Relaxed crystal structures

AgAl8 (P-3m1), relaxed in r2SCAN:
{"group": "P-3m1", "cell": {"a": 2.853, "c": 20.525}, "sites": [["Ag", "1a", 0, 0, 0], ["Al", "2d", "1/3", "2/3", 0.1112], ["Al", "2d", "1/3", "2/3", 0.778], ["Al", "2c", 0, 0, 0.333], ["Al", "2d", "1/3", "2/3", 0.4444]]}

HgPb4 (I4/m), relaxed in r2SCAN:
{"group": "I4/m", "cell": {"a": 7.965, "c": 4.702}, "sites": [["Hg", "2a", 0, 0, 0], ["Pb", "8h", 0.2057, 0.4121, 0]]}
